Relaxed crystal structures

Sm2Cd7 (P-3m1), relaxed in r2SCAN:
{"group": "P-3m1", "cell": {"a": 5.02, "c": 9.615}, "sites": [["Sm", "2d", "1/3", "2/3", 0.2138], ["Cd", "1a", 0, 0, 0], ["Cd", "2c", 0, 0, 0.3464], ["Cd", "2d", "1/3", "2/3", 0.5689], ["Cd", "2d", "1/3", "2/3", 0.8931]]}

Li7Cd2 (P-3m1), relaxed in r2SCAN:
{"group": "P-3m1", "cell": {"a": 4.709, "c": 8.67}, "sites": [["Li", "1a", 0, 0, 0], ["Li", "2c", 0, 0, 0.3277], ["Li", "2d", "1/3", "2/3", 0.1062], ["Li", "2d", "1/3", "2/3", 0.4349], ["Cd", "2d", "1/3", "2/3", 0.7716]]}

Ag7Al2 (P-3m1), relaxed in r2SCAN:
{"group": "P-3m1", "cell": {"a": 4.557, "c": 8.397}, "sites": [["Ag", "1a", 0, 0, 0], ["Ag", "2c", 0, 0, 0.3281], ["Ag", "2d", "1/3", "2/3", 0.1164], ["Ag", "2d", "1/3", "2/3", 0.4542], ["Al", "2d", "1/3", "2/3", 0.7805]]}
